Relaxed structures: I-42d CuBS2(101) on Ia-3 Sc2O3(100)

4 cells of CuBS2(101) on 1 of Sc2O3(100), with [010] along [001]; the film is strained by −1.1% and −4.4% in the plane and +2.0% along its normal. The learned potential PET-MAD placed the film on the substrate, for up to three pairs of terminations. DFT then relaxed up to 6 Å on each side of the interface, with the rest of the substrate held and the rest of the film rigid, and the same atoms of each slab alone.

The strained slab of I-42d CuBS2(101) alone (40 B, 40 Cu and 80 S atoms), relaxed in r2SCAN+rVV10:
160
Lattice="9.8413 0 0 0 9.8413 0 0 0 34.56" pbc="T T F"
S 6.054 0.558 6.812
S 1.172 0.756 6.784
S 8.55 5.685 6.825
Cu 7.865 1.664 6.914
Cu 2.917 1.901 6.936
S 3.939 6.077 6.881
Cu 4.985 8.09 6.936
Cu 0.453 6.829 6.996
Cu 2.88 9.33 7.615
Cu 0.373 4.423 7.731
Cu 5.293 4.528 7.708
Cu 7.803 9.202 7.745
S 4.336 2.609 8.333
S 9.181 2.56 8.342
S 6.691 7.433 8.431
S 1.837 7.539 8.427
B 0.617 1.125 8.592
B 5.521 1.095 8.612
B 7.979 6.029 8.631
B 3.16 6.141 8.608
S 2.105 4.567 9.091
S 6.954 4.513 9.2
S 4.478 9.445 9.229
S 9.426 9.452 9.202
B 3.037 3.03 9.742
B 7.931 2.991 9.773
B 0.554 7.922 9.81
B 5.501 7.911 9.84
S 1.797 1.611 10.04
S 6.711 1.559 10.059
S 4.266 6.511 10.131
S 9.182 6.485 10.088
Cu 0.683 4.85 10.851
Cu 5.556 4.847 10.909
Cu 3.059 9.808 10.921
Cu 8.018 9.786 10.908
S 3.974 3.348 11.419
S 8.905 3.349 11.42
S 1.517 8.277 11.451
S 6.454 8.281 11.467
Cu 0.61 1.81 11.945
Cu 5.531 1.81 11.945
Cu 3.07 6.731 11.945
Cu 7.991 6.731 11.945
S 4.251 0.18 12.798
S 9.172 0.18 12.798
S 1.791 5.1 12.798
S 6.712 5.1 12.798
B 3.027 3.682 13.097
B 7.948 3.682 13.097
B 0.567 8.602 13.097
B 5.488 8.602 13.097
S 2.029 2.157 13.647
S 6.95 2.157 13.647
S 4.49 7.078 13.647
S 9.41 7.078 13.647
B 3.026 0.643 14.214
B 7.947 0.643 14.214
B 0.566 5.564 14.214
B 5.486 5.564 14.214
S 4.254 4.142 14.514
S 9.175 4.142 14.514
S 1.794 9.063 14.514
S 6.714 9.063 14.514
Cu 0.626 2.512 15.358
Cu 5.547 2.512 15.358
Cu 3.086 7.433 15.358
Cu 8.007 7.433 15.358
S 3.968 1.023 15.874
S 8.888 1.023 15.874
S 1.507 5.943 15.874
S 6.428 5.943 15.874
Cu 3.07 4.433 16.388
Cu 7.991 4.433 16.388
Cu 0.61 9.354 16.388
Cu 5.531 9.354 16.388
S 1.791 2.802 17.241
S 6.712 2.802 17.241
S 4.251 7.723 17.241
S 9.172 7.723 17.241
B 3.027 1.384 17.54
B 7.948 1.384 17.54
B 0.567 6.304 17.54
B 5.488 6.304 17.54
S 4.49 4.78 18.09
S 9.41 4.78 18.09
S 2.029 9.7 18.09
S 6.95 9.7 18.09
B 0.566 3.266 18.657
B 5.486 3.266 18.657
B 3.026 8.186 18.657
B 7.947 8.186 18.657
S 4.254 1.844 18.957
S 9.175 1.844 18.957
S 1.794 6.765 18.957
S 6.714 6.765 18.957
Cu 0.626 0.214 19.8
Cu 5.547 0.214 19.8
Cu 3.086 5.134 19.8
Cu 8.007 5.134 19.8
S 1.507 3.645 20.317
S 6.428 3.645 20.317
S 3.968 8.566 20.317
S 8.888 8.566 20.317
Cu 3.07 2.135 20.831
Cu 7.991 2.135 20.831
Cu 0.61 7.055 20.831
Cu 5.531 7.055 20.831
S 1.791 0.504 21.684
S 6.712 0.504 21.684
S 4.251 5.425 21.684
S 9.172 5.425 21.684
B 0.567 4.006 21.983
B 5.488 4.006 21.983
B 3.027 8.927 21.983
B 7.948 8.927 21.983
S 4.49 2.481 22.533
S 9.41 2.481 22.533
S 2.029 7.402 22.533
S 6.95 7.402 22.533
B 0.568 0.951 23.09
B 5.488 0.951 23.09
B 3.028 5.872 23.09
B 7.949 5.872 23.09
S 1.802 4.45 23.386
S 6.723 4.45 23.386
S 4.262 9.37 23.386
S 9.183 9.37 23.386
Cu 3.062 2.8 24.273
Cu 7.982 2.8 24.273
Cu 0.602 7.721 24.273
Cu 5.522 7.721 24.273
S 1.5 1.269 24.746
S 6.421 1.269 24.746
S 3.961 6.19 24.746
S 8.881 6.19 24.746
Cu 0.674 4.751 25.288
Cu 5.595 4.751 25.288
Cu 3.134 9.672 25.288
Cu 8.055 9.672 25.288
S 4.333 3.096 26.098
S 9.254 3.096 26.098
S 1.873 8.016 26.098
S 6.793 8.016 26.098
B 0.571 1.556 26.438
B 5.492 1.556 26.438
B 3.031 6.477 26.438
B 7.952 6.477 26.438
B 2.768 3.384 26.977
B 7.689 3.384 26.977
B 0.308 8.305 26.977
B 5.229 8.305 26.977
S 4.465 0.117 27.122
S 9.385 0.117 27.122
S 2.004 5.037 27.122
S 6.925 5.037 27.122
S 1.834 2.03 27.775
S 6.755 2.03 27.775
S 4.295 6.95 27.775
S 9.215 6.95 27.775

The interface (40 B, 40 Cu, 96 O, 80 S and 64 Sc atoms), relaxed in r2SCAN+rVV10:
320
Lattice="9.8413 0 0 0 9.8413 0 0 0 57.6" pbc="T T F"
O 8.388 6.138 7.145
Sc 4.569 7.184 8.335
Sc 9.37 7.322 8.308
Sc 7.641 4.934 8.523
Sc 2.415 0.118 8.664
O 1.343 8.156 8.857
O 6.145 6.564 9.127
O 3.66 1.528 9.151
O 8.879 3.501 9.213
O 3.496 5.941 9.246
O 6.584 0.968 9.343
O 8.446 8.693 9.307
O 3.908 8.7 9.361
O 6.215 3.91 9.605
O 1.175 1.056 9.762
O 8.749 6.106 9.802
Sc 7.415 2.397 10.317
Sc 5.095 0.454 10.356
Sc 5.031 5.153 10.548
Sc 2.434 7.289 10.537
Sc 2.573 2.319 10.646
Sc 7.355 7.495 10.609
Sc 9.763 9.535 10.597
Sc 9.694 4.529 10.706
O 8.801 1.177 11.522
O 3.891 3.724 11.489
O 1.097 6.072 11.46
O 5.934 8.697 11.489
O 1.197 3.401 11.817
O 6.449 6.015 11.84
O 1.532 8.728 11.768
O 3.427 1.044 11.857
O 6.106 1.559 11.918
O 8.313 3.835 11.903
O 3.746 6.428 11.911
O 8.649 8.365 12.002
Sc 2.495 4.914 12.639
Sc 7.33 0.061 12.652
Sc 4.619 2.433 13.002
Sc 9.478 2.442 13.005
Sc 0.35 7.385 13.002
Sc 5.262 7.389 12.984
Sc 2.473 9.826 13.339
Sc 7.369 4.925 13.362
O 1.17 1.522 14.056
O 6.091 3.399 14.056
O 8.671 6.442 14.056
O 3.75 8.32 14.056
O 8.32 1.066 14.16
O 3.399 3.855 14.16
O 1.522 5.987 14.16
O 6.442 8.775 14.16
O 3.855 1.17 14.511
O 8.775 3.75 14.511
O 5.987 6.091 14.511
O 1.066 8.671 14.511
Sc 0 0.351 15.45
Sc 2.46 2.46 15.45
Sc 7.381 2.46 15.45
Sc 4.921 4.57 15.45
Sc 0 5.272 15.45
Sc 2.46 7.381 15.45
Sc 7.381 7.381 15.45
Sc 4.921 9.49 15.45
O 5.987 1.17 16.389
O 1.066 3.75 16.389
O 3.855 6.091 16.389
O 8.775 8.671 16.389
O 1.522 1.066 16.74
O 6.442 3.855 16.74
O 8.32 5.987 16.74
O 3.399 8.775 16.74
O 8.671 1.522 16.844
O 3.75 3.399 16.844
O 1.17 6.442 16.844
O 6.091 8.32 16.844
Sc 7.381 0 17.559
Sc 2.46 4.921 17.559
Sc 0.351 2.46 17.91
Sc 5.272 2.46 17.91
Sc 4.57 7.381 17.91
Sc 9.49 7.381 17.91
Sc 2.46 0 18.261
Sc 7.381 4.921 18.261
O 3.75 1.522 18.976
O 8.671 3.399 18.976
O 6.091 6.442 18.976
O 1.17 8.32 18.976
O 6.442 1.066 19.08
O 1.522 3.855 19.08
O 3.399 5.987 19.08
O 8.32 8.775 19.08
O 1.066 1.17 19.432
O 5.987 3.75 19.432
O 8.775 6.091 19.432
O 3.855 8.671 19.432
Sc 4.921 0.351 20.37
Sc 2.46 2.46 20.37
Sc 7.381 2.46 20.37
Sc 0 4.57 20.37
Sc 4.921 5.272 20.37
Sc 2.46 7.381 20.37
Sc 7.381 7.381 20.37
Sc 0 9.49 20.37
O 8.775 1.17 21.309
O 3.855 3.75 21.309
O 1.066 6.091 21.309
O 5.987 8.671 21.309
O 3.399 1.066 21.661
O 8.32 3.855 21.661
O 6.442 5.987 21.661
O 1.522 8.775 21.661
O 6.091 1.522 21.765
O 1.17 3.399 21.765
O 3.75 6.442 21.765
O 8.671 8.32 21.765
Sc 7.367 0.015 22.474
Sc 2.472 4.918 22.46
Sc 4.575 2.451 22.827
Sc 9.489 2.459 22.821
Sc 0.357 7.398 22.822
Sc 5.225 7.408 22.824
Sc 7.367 4.93 23.183
Sc 2.493 9.802 23.178
O 1.187 1.503 23.846
O 6.1 3.408 23.891
O 1.519 5.989 23.929
O 3.732 8.305 23.912
O 8.297 1.104 24.018
O 3.394 3.826 23.98
O 8.662 6.429 24.016
O 6.409 8.804 23.963
O 3.906 1.164 24.349
O 5.971 6.109 24.317
O 1.031 8.68 24.302
O 8.764 3.757 24.377
Sc 0.152 5.301 25.145
Sc 0.021 0.322 25.236
Sc 2.505 2.376 25.222
Sc 7.269 7.524 25.171
Sc 7.383 2.52 25.284
Sc 4.882 4.642 25.258
Sc 2.426 7.496 25.462
Sc 4.764 9.419 25.488
O 1.104 3.748 26.123
O 3.659 5.957 26.104
O 8.659 8.753 26.054
O 1.417 1.144 26.517
O 5.971 1.162 26.505
O 3.266 8.874 26.502
O 6.401 3.897 26.562
O 1.032 6.349 26.628
O 3.752 3.324 26.679
O 6.164 8.295 26.651
O 8.601 1.602 26.785
Sc 2.366 5.005 27.215
Sc 7.417 9.665 27.204
Sc 0.433 2.413 27.475
Sc 5.303 2.682 27.574
O 1.749 3.642 28.706
S 3.516 1.6 29.444
S 8.424 4.062 29.495
S 3.524 6.549 29.47
S 8.492 9.091 29.63
B 2.08 2.951 29.812
S 5.432 4.291 30.172
S 0.529 6.689 30.152
B 2.164 7.504 30.238
S 5.459 9.206 30.164
S 0.522 1.8 30.292
B 7.097 5.047 30.255
B 7.093 0.137 30.433
B 3.986 0.403 30.801
B 8.931 2.834 30.882
B 3.93 5.293 30.873
B 8.953 7.692 30.871
S 7.366 1.729 31.237
S 7.399 6.582 31.169
S 2.472 9.04 31.15
S 2.554 4.073 31.308
Cu 0.828 0.435 32.02
Cu 5.694 2.949 32.008
Cu 0.885 5.371 31.967
Cu 5.764 7.86 31.976
S 4.283 1.285 32.526
S 9.217 3.799 32.546
S 4.304 6.255 32.528
S 9.216 8.664 32.543
Cu 7.677 0.407 32.991
Cu 7.664 5.342 33.013
Cu 2.748 7.809 32.999
Cu 2.783 2.814 33.095
S 1.104 1.593 33.897
S 6.02 4.072 33.896
S 1.113 6.516 33.889
S 6.033 8.981 33.899
B 4.607 0.371 34.187
B 9.53 2.841 34.19
B 4.595 5.306 34.191
B 9.536 7.744 34.201
S 7.992 1.83 34.744
S 3.071 4.29 34.744
S 7.992 6.75 34.744
S 3.071 9.211 34.744
B 1.557 0.366 35.311
B 6.478 2.827 35.311
B 1.557 5.287 35.311
B 6.478 7.747 35.311
S 5.056 1.594 35.611
S 0.136 4.054 35.611
S 5.056 6.515 35.611
S 0.136 8.975 35.611
Cu 8.346 0.426 36.454
Cu 3.426 2.887 36.454
Cu 8.346 5.347 36.454
Cu 3.426 7.807 36.454
S 1.937 1.308 36.971
S 6.857 3.768 36.971
S 1.937 6.229 36.971
S 6.857 8.689 36.971
Cu 5.347 0.41 37.485
Cu 0.426 2.871 37.485
Cu 5.347 5.331 37.485
Cu 0.426 7.791 37.485
S 8.637 1.591 38.337
S 3.716 4.052 38.337
S 8.637 6.512 38.337
S 3.716 8.972 38.337
B 2.297 0.367 38.637
B 7.218 2.828 38.637
B 2.297 5.288 38.637
B 7.218 7.748 38.637
S 5.693 1.83 39.187
S 0.773 4.29 39.187
S 5.693 6.75 39.187
S 0.773 9.211 39.187
B 9.1 0.366 39.754
B 4.179 2.827 39.754
B 9.1 5.287 39.754
B 4.179 7.747 39.754
S 2.758 1.594 40.054
S 7.679 4.054 40.054
S 2.758 6.515 40.054
S 7.679 8.975 40.054
Cu 6.048 0.426 40.897
Cu 1.128 2.887 40.897
Cu 6.048 5.347 40.897
Cu 1.128 7.807 40.897
S 9.48 1.308 41.414
S 4.559 3.768 41.414
S 9.48 6.229 41.414
S 4.559 8.689 41.414
Cu 3.049 0.41 41.927
Cu 7.969 2.871 41.927
Cu 3.049 5.331 41.927
Cu 7.969 7.791 41.927
S 6.339 1.591 42.78
S 1.418 4.052 42.78
S 6.339 6.512 42.78
S 1.418 8.972 42.78
B -0.001 0.367 43.08
B 4.92 2.828 43.08
B -0.001 5.288 43.08
B 4.92 7.748 43.08
S 3.395 1.83 43.63
S 8.316 4.29 43.63
S 3.395 6.75 43.63
S 8.316 9.211 43.63
B 6.802 0.366 44.197
B 1.881 2.827 44.197
B 6.802 5.287 44.197
B 1.881 7.747 44.197
S 0.46 1.594 44.496
S 5.381 4.054 44.496
S 0.46 6.515 44.496
S 5.381 8.975 44.496
Cu 3.75 0.426 45.34
Cu 8.671 2.887 45.34
Cu 3.75 5.347 45.34
Cu 8.671 7.807 45.34
S 7.145 1.313 45.853
S 2.225 3.774 45.853
S 7.145 6.234 45.853
S 2.225 8.694 45.853
Cu 0.717 0.428 46.37
Cu 5.637 2.888 46.37
Cu 0.717 5.349 46.37
Cu 5.637 7.809 46.37
S 4.003 1.603 47.226
S 8.924 4.063 47.226
S 4.003 6.524 47.226
S 8.924 8.984 47.226
B 7.487 0.358 47.506
B 2.567 2.819 47.506
B 7.487 5.279 47.506
B 2.567 7.739 47.506
S 1.04 1.829 48.094
S 5.96 4.29 48.094
S 1.04 6.75 48.094
S 5.96 9.21 48.094
B 4.452 0.404 48.678
B 9.372 2.865 48.678
B 4.452 5.325 48.678
B 9.372 7.785 48.678
S 7.897 1.643 48.888
S 2.977 4.103 48.888
S 7.897 6.563 48.888
S 2.977 9.024 48.888
Cu 1.131 0.168 49.575
Cu 6.052 2.629 49.575
Cu 1.131 5.089 49.575
Cu 6.052 7.549 49.575
Cu 8.565 0.242 50.321
Cu 3.644 2.702 50.321
Cu 8.565 5.162 50.321
Cu 3.644 7.623 50.321
S 4.824 0.977 50.485
S 9.745 3.437 50.485
S 4.824 5.897 50.485
S 9.745 8.358 50.485

The strained slab of I-42d CuBS2(101) alone (40 B, 40 Cu and 80 S atoms), relaxed in r2SCAN+rVV10:
160
Lattice="9.8413 0 0 0 9.8413 0 0 0 34.56" pbc="T T F"
S 3.529 1.627 6.805
S 8.449 4.087 6.805
S 3.529 6.548 6.804
S 8.449 9.007 6.805
S 0.528 1.799 7.463
S 5.447 4.258 7.463
S 0.528 6.72 7.463
S 5.448 9.179 7.463
B 7.103 0.104 7.605
B 2.184 2.565 7.605
B 7.103 5.025 7.605
B 2.184 7.486 7.605
B 4.007 0.365 8.135
B 8.927 2.825 8.136
B 4.007 5.286 8.135
B 8.927 7.746 8.135
S 7.393 1.669 8.474
S 2.473 4.13 8.474
S 7.393 6.59 8.474
S 2.473 9.05 8.474
Cu 0.82 0.457 9.276
Cu 5.74 2.917 9.276
Cu 0.82 5.378 9.276
Cu 5.74 7.838 9.276
S 4.287 1.299 9.823
S 9.208 3.76 9.823
S 4.287 6.219 9.822
S 9.208 8.68 9.823
Cu 7.671 0.406 10.286
Cu 2.75 2.867 10.286
Cu 7.671 5.327 10.286
Cu 2.75 7.788 10.286
S 1.105 1.593 11.178
S 6.025 4.053 11.178
S 1.105 6.513 11.178
S 6.026 8.973 11.178
B 4.603 0.366 11.476
B 9.524 2.827 11.476
B 4.603 5.287 11.476
B 9.524 7.748 11.476
S 7.988 1.82 12.025
S 3.067 4.28 12.025
S 7.988 6.74 12.025
S 3.067 9.2 12.025
B 1.553 0.356 12.592
B 6.474 2.816 12.592
B 1.553 5.277 12.592
B 6.474 7.737 12.592
S 5.053 1.584 12.892
S 0.132 4.044 12.892
S 5.053 6.505 12.892
S 0.132 8.965 12.892
Cu 8.343 0.416 13.736
Cu 3.422 2.877 13.736
Cu 8.343 5.337 13.736
Cu 3.422 7.797 13.736
S 1.933 1.298 14.252
S 6.854 3.758 14.252
S 1.933 6.218 14.252
S 6.854 8.679 14.252
Cu 5.343 0.4 14.766
Cu 0.422 2.86 14.766
Cu 5.343 5.321 14.766
Cu 0.422 7.781 14.766
S 8.633 1.581 15.618
S 3.712 4.041 15.618
S 8.633 6.502 15.618
S 3.712 8.962 15.618
B 2.294 0.357 15.918
B 7.215 2.818 15.918
B 2.294 5.278 15.918
B 7.215 7.738 15.918
S 5.69 1.82 16.468
S 0.769 4.28 16.468
S 5.69 6.74 16.468
S 0.769 9.2 16.468
B 9.097 0.356 17.035
B 4.176 2.816 17.035
B 9.097 5.277 17.035
B 4.176 7.737 17.035
S 2.755 1.584 17.335
S 7.675 4.044 17.335
S 2.755 6.505 17.335
S 7.675 8.965 17.335
Cu 6.045 0.416 18.178
Cu 1.124 2.877 18.178
Cu 6.045 5.337 18.178
Cu 1.124 7.797 18.178
S 9.476 1.298 18.695
S 4.556 3.758 18.695
S 9.476 6.218 18.695
S 4.556 8.679 18.695
Cu 3.045 0.4 19.209
Cu 7.966 2.86 19.209
Cu 3.045 5.321 19.209
Cu 7.966 7.781 19.209
S 6.335 1.581 20.061
S 1.414 4.041 20.061
S 6.335 6.502 20.061
S 1.414 8.962 20.061
B 9.837 0.357 20.361
B 4.917 2.818 20.361
B 9.837 5.278 20.361
B 4.917 7.738 20.361
S 3.392 1.82 20.911
S 8.312 4.28 20.911
S 3.392 6.74 20.911
S 8.312 9.2 20.911
B 6.798 0.356 21.478
B 1.878 2.816 21.478
B 6.798 5.277 21.478
B 1.878 7.737 21.478
S 0.456 1.584 21.778
S 5.377 4.044 21.778
S 0.456 6.505 21.778
S 5.377 8.965 21.778
Cu 3.747 0.416 22.621
Cu 8.667 2.877 22.621
Cu 3.747 5.337 22.621
Cu 8.667 7.797 22.621
S 7.142 1.303 23.134
S 2.221 3.764 23.134
S 7.142 6.224 23.134
S 2.221 8.684 23.134
Cu 0.713 0.418 23.651
Cu 5.634 2.878 23.651
Cu 0.713 5.339 23.651
Cu 5.634 7.799 23.651
S 4 1.593 24.507
S 8.921 4.053 24.507
S 4 6.513 24.507
S 8.921 8.974 24.507
B 7.484 0.348 24.787
B 2.563 2.809 24.787
B 7.484 5.269 24.787
B 2.563 7.729 24.787
S 1.036 1.819 25.375
S 5.957 4.279 25.375
S 1.036 6.74 25.375
S 5.957 9.2 25.375
B 4.448 0.394 25.96
B 9.369 2.854 25.96
B 4.448 5.315 25.96
B 9.369 7.775 25.96
S 7.894 1.633 26.169
S 2.973 4.093 26.169
S 7.894 6.553 26.169
S 2.973 9.014 26.169
Cu 1.128 0.158 26.856
Cu 6.048 2.619 26.856
Cu 1.128 5.079 26.856
Cu 6.048 7.539 26.856
Cu 8.562 0.232 27.602
Cu 3.641 2.692 27.602
Cu 8.562 5.152 27.602
Cu 3.641 7.613 27.602
S 4.821 0.966 27.766
S 9.742 3.427 27.766
S 4.821 5.887 27.766
S 9.742 8.347 27.766

The interface (40 B, 40 Cu, 96 O, 80 S and 64 Sc atoms), relaxed in r2SCAN+rVV10:
320
Lattice="9.8413 0 0 0 9.8413 0 0 0 57.6" pbc="T T F"
O 6.272 3.726 6.868
O 8.486 6.121 6.867
Sc 5.436 2.523 8.027
Sc 7.379 4.925 7.984
Sc 9.33 7.316 8.031
Sc 2.461 0.001 8.436
O 3.631 1.706 8.715
O 1.294 8.139 8.713
O 6.395 1.089 9.016
O 8.736 3.509 9.022
O 6.023 6.335 9.021
O 8.369 8.752 9.017
O 1.22 0.989 9.522
O 6.046 3.674 9.539
O 8.712 6.167 9.538
O 3.703 8.853 9.524
Sc 7.507 2.391 10.19
Sc 7.256 7.45 10.191
Sc 5.036 0.363 10.294
Sc 9.727 9.479 10.296
Sc 2.496 2.328 10.389
Sc 9.573 4.614 10.409
Sc 5.191 5.227 10.411
Sc 2.428 7.515 10.39
O 3.816 3.744 11.215
O 1.106 6.099 11.214
O 8.817 1.152 11.273
O 5.946 8.691 11.274
O 1.144 3.413 11.524
O 3.778 6.429 11.525
O 3.425 1.072 11.596
O 1.496 8.77 11.596
O 6.117 1.499 11.724
O 8.262 3.804 11.676
O 6.502 6.04 11.676
O 8.647 8.345 11.724
Sc 2.46 4.919 12.342
Sc 7.38 0 12.427
Sc 9.483 2.446 12.758
Sc 4.604 2.463 12.752
Sc 0.318 7.379 12.753
Sc 5.28 7.397 12.757
Sc 2.46 0 13.127
Sc 7.38 4.921 13.159
O 1.17 1.522 13.818
O 6.091 3.399 13.818
O 8.671 6.442 13.818
O 3.75 8.32 13.818
O 8.32 1.066 13.922
O 3.399 3.855 13.922
O 1.522 5.987 13.922
O 6.442 8.775 13.922
O 3.855 1.17 14.273
O 8.775 3.75 14.273
O 5.987 6.091 14.273
O 1.066 8.671 14.273
Sc 0 0.351 15.212
Sc 2.46 2.46 15.212
Sc 7.381 2.46 15.212
Sc 4.921 4.57 15.212
Sc 0 5.272 15.212
Sc 2.46 7.381 15.212
Sc 7.381 7.381 15.212
Sc 4.921 9.49 15.212
O 5.987 1.17 16.151
O 1.066 3.75 16.151
O 3.855 6.091 16.151
O 8.775 8.671 16.151
O 1.522 1.066 16.502
O 6.442 3.855 16.502
O 8.32 5.987 16.502
O 3.399 8.775 16.502
O 8.671 1.522 16.606
O 3.75 3.399 16.606
O 1.17 6.442 16.606
O 6.091 8.32 16.606
Sc 7.381 0 17.321
Sc 2.46 4.921 17.321
Sc 0.351 2.46 17.672
Sc 5.272 2.46 17.672
Sc 4.57 7.381 17.672
Sc 9.49 7.381 17.672
Sc 2.46 0 18.023
Sc 7.381 4.921 18.023
O 3.75 1.522 18.738
O 8.671 3.399 18.738
O 6.091 6.442 18.738
O 1.17 8.32 18.738
O 6.442 1.066 18.842
O 1.522 3.855 18.842
O 3.399 5.987 18.842
O 8.32 8.775 18.842
O 1.066 1.17 19.194
O 5.987 3.75 19.194
O 8.775 6.091 19.194
O 3.855 8.671 19.194
Sc 4.921 0.351 20.133
Sc 2.46 2.46 20.133
Sc 7.381 2.46 20.133
Sc 0 4.57 20.133
Sc 4.921 5.272 20.133
Sc 2.46 7.381 20.133
Sc 7.381 7.381 20.133
Sc 0 9.49 20.133
O 8.775 1.17 21.071
O 3.855 3.75 21.071
O 1.066 6.091 21.071
O 5.987 8.671 21.071
O 3.399 1.066 21.423
O 8.32 3.855 21.423
O 6.442 5.987 21.423
O 1.522 8.775 21.423
O 6.091 1.522 21.527
O 1.17 3.399 21.527
O 3.75 6.442 21.527
O 8.671 8.32 21.527
Sc 7.383 0.004 22.211
Sc 2.459 4.922 22.18
Sc 4.561 2.446 22.597
Sc 9.518 2.459 22.599
Sc 0.352 7.395 22.596
Sc 5.243 7.386 22.598
Sc 2.451 0.009 22.938
Sc 7.386 4.926 23.009
O 3.73 8.354 23.607
O 8.34 1.059 23.74
O 1.185 1.526 23.665
O 3.326 3.819 23.679
O 1.57 6.014 23.673
O 6.427 8.793 23.73
O 6.067 3.419 23.812
O 8.709 6.42 23.829
O 3.88 1.175 24.086
O 8.752 3.732 24.123
O 6.033 6.112 24.124
O 1.012 8.696 24.075
Sc 4.677 4.622 24.915
Sc 0.251 5.197 24.945
Sc 7.427 2.305 24.975
Sc 7.363 7.56 24.965
Sc 4.854 9.513 25.05
Sc 0.07 0.365 25.101
Sc 2.339 7.447 25.119
Sc 2.541 2.401 25.166
O 3.804 6.172 25.802
O 6.156 1.023 25.878
O 8.612 8.851 25.894
O 1.076 3.665 25.976
O 3.81 3.521 26.301
O 1.115 6.318 26.299
O 3.415 8.787 26.266
O 1.493 1.075 26.367
O 8.645 1.67 26.532
O 6.143 8.2 26.499
Sc 7.376 0.022 27.034
Sc 2.477 4.913 27.195
Sc 4.396 7.462 27.288
Sc 0.542 2.341 27.489
O 3.346 6.227 28.369
O 1.731 3.521 28.585
Cu 3.045 2.551 29.641
S 9.527 1.012 29.834
S 0.058 6.438 29.774
S 5.271 8.801 29.783
Cu 7.47 0 29.926
S 4.964 3.686 29.877
Cu 4.205 6.865 29.896
Cu 8.744 4.716 30.008
Cu 1.452 4.645 30.277
Cu 6.299 2.143 30.667
Cu 6.433 7.059 30.746
Cu 1.346 9.605 30.666
S 3.215 0.853 31.196
S 8.106 3.232 31.368
S 3.18 5.661 31.404
S 8.175 8.203 31.46
B 9.506 1.939 31.592
B 4.634 4.381 31.608
B 9.604 6.931 31.598
B 4.657 9.445 31.559
S 1.223 2.994 32.027
S 6.178 0.581 32.217
S 6.161 5.443 32.195
S 1.281 7.949 32.163
B 2.743 2.023 32.693
B 7.712 4.508 32.788
B 2.792 6.95 32.761
B 7.709 9.404 32.844
S 4.206 8.222 32.997
S 9.119 0.809 33.09
S 4.162 3.232 33.066
S 9.155 5.719 33.055
Cu 0.937 4.377 33.832
Cu 5.822 2 33.906
Cu 5.818 6.895 33.869
Cu 0.93 9.338 33.875
S 2.422 1.081 34.382
S 7.355 3.542 34.425
S 2.432 6.009 34.418
S 7.338 8.449 34.455
Cu 8.892 1.994 34.922
Cu 3.972 4.455 34.922
Cu 8.892 6.915 34.922
Cu 3.972 9.375 34.922
S 5.603 0.813 35.775
S 0.682 3.274 35.775
S 5.603 5.734 35.775
S 0.682 8.194 35.775
B 2.1 2.037 36.074
B 7.021 4.497 36.074
B 2.1 6.958 36.074
B 7.021 9.418 36.074
S 8.546 0.575 36.624
S 3.625 3.035 36.624
S 8.546 5.495 36.624
S 3.625 7.956 36.624
B 5.139 2.038 37.191
B 0.218 4.499 37.191
B 5.139 6.959 37.191
B 0.218 9.419 37.191
S 1.64 0.81 37.491
S 6.56 3.271 37.491
S 1.64 5.731 37.491
S 6.56 8.191 37.491
Cu 8.191 1.978 38.335
Cu 3.27 4.439 38.335
Cu 8.191 6.899 38.335
Cu 3.27 9.359 38.335
S 4.759 1.097 38.851
S 9.68 3.557 38.851
S 4.759 6.017 38.851
S 9.68 8.478 38.851
Cu 1.349 1.994 39.365
Cu 6.27 4.455 39.365
Cu 1.349 6.915 39.365
Cu 6.27 9.375 39.365
S 7.901 0.813 40.218
S 2.98 3.274 40.218
S 7.901 5.734 40.218
S 2.98 8.194 40.218
B 4.398 2.037 40.517
B 9.319 4.497 40.517
B 4.398 6.958 40.517
B 9.319 9.418 40.517
S 1.002 0.575 41.067
S 5.923 3.035 41.067
S 1.002 5.495 41.067
S 5.923 7.956 41.067
B 7.437 2.038 41.634
B 2.517 4.499 41.634
B 7.437 6.959 41.634
B 2.517 9.419 41.634
S 3.938 0.81 41.934
S 8.858 3.271 41.934
S 3.938 5.731 41.934
S 8.858 8.191 41.934
Cu 0.648 1.978 42.778
Cu 5.568 4.439 42.778
Cu 0.648 6.899 42.778
Cu 5.568 9.359 42.778
S 7.058 1.097 43.294
S 2.137 3.557 43.294
S 7.058 6.017 43.294
S 2.137 8.478 43.294
Cu 3.647 1.994 43.808
Cu 8.568 4.455 43.808
Cu 3.647 6.915 43.808
Cu 8.568 9.375 43.808
S 0.357 0.813 44.661
S 5.278 3.274 44.661
S 0.357 5.734 44.661
S 5.278 8.194 44.661
B 6.697 2.037 44.96
B 1.776 4.497 44.96
B 6.697 6.958 44.96
B 1.776 9.418 44.96
S 3.301 0.575 45.51
S 8.221 3.035 45.51
S 3.301 5.495 45.51
S 8.221 7.956 45.51
B 9.752 2.037 46.067
B 4.831 4.497 46.067
B 9.752 6.957 46.067
B 4.831 9.418 46.067
S 6.253 0.802 46.363
S 1.332 3.263 46.363
S 6.253 5.723 46.363
S 1.332 8.183 46.363
Cu 2.982 2.003 47.25
Cu 7.903 4.463 47.25
Cu 2.982 6.923 47.25
Cu 7.903 9.384 47.25
S 9.433 1.104 47.723
S 4.513 3.564 47.723
S 9.433 6.025 47.723
S 4.513 8.485 47.723
Cu 5.952 1.93 48.265
Cu 1.031 4.391 48.265
Cu 5.952 6.851 48.265
Cu 1.031 9.311 48.265
S 2.686 0.732 49.075
S 7.607 3.192 49.075
S 2.686 5.652 49.075
S 7.607 8.113 49.075
B 9.147 2.033 49.415
B 4.226 4.493 49.415
B 9.147 6.954 49.415
B 4.226 9.414 49.415
B 2.398 2.296 49.955
B 7.319 4.756 49.955
B 2.398 7.217 49.955
B 7.319 9.677 49.955
S 5.665 0.6 50.099
S 0.745 3.06 50.099
S 5.665 5.521 50.099
S 0.745 7.981 50.099
S 8.673 0.77 50.752
S 3.752 3.23 50.752
S 8.673 5.691 50.752
S 3.752 8.151 50.752
